Relaxed structures: bilayer Bi2SeS2

The layers stand free in vacuum.

One layer alone (2 Bi, 2 S and 1 Se atoms), relaxed in r2SCAN+rVV10:
5
Lattice="4.0586 0 0 -2.0293 3.5149 0 0 0 32.4" pbc="T T F"
S 0 2.343 17.574
Bi 2.029 1.172 18.979
Se 0 0 20.957
Bi 0 2.343 22.935
S 2.029 1.172 24.34
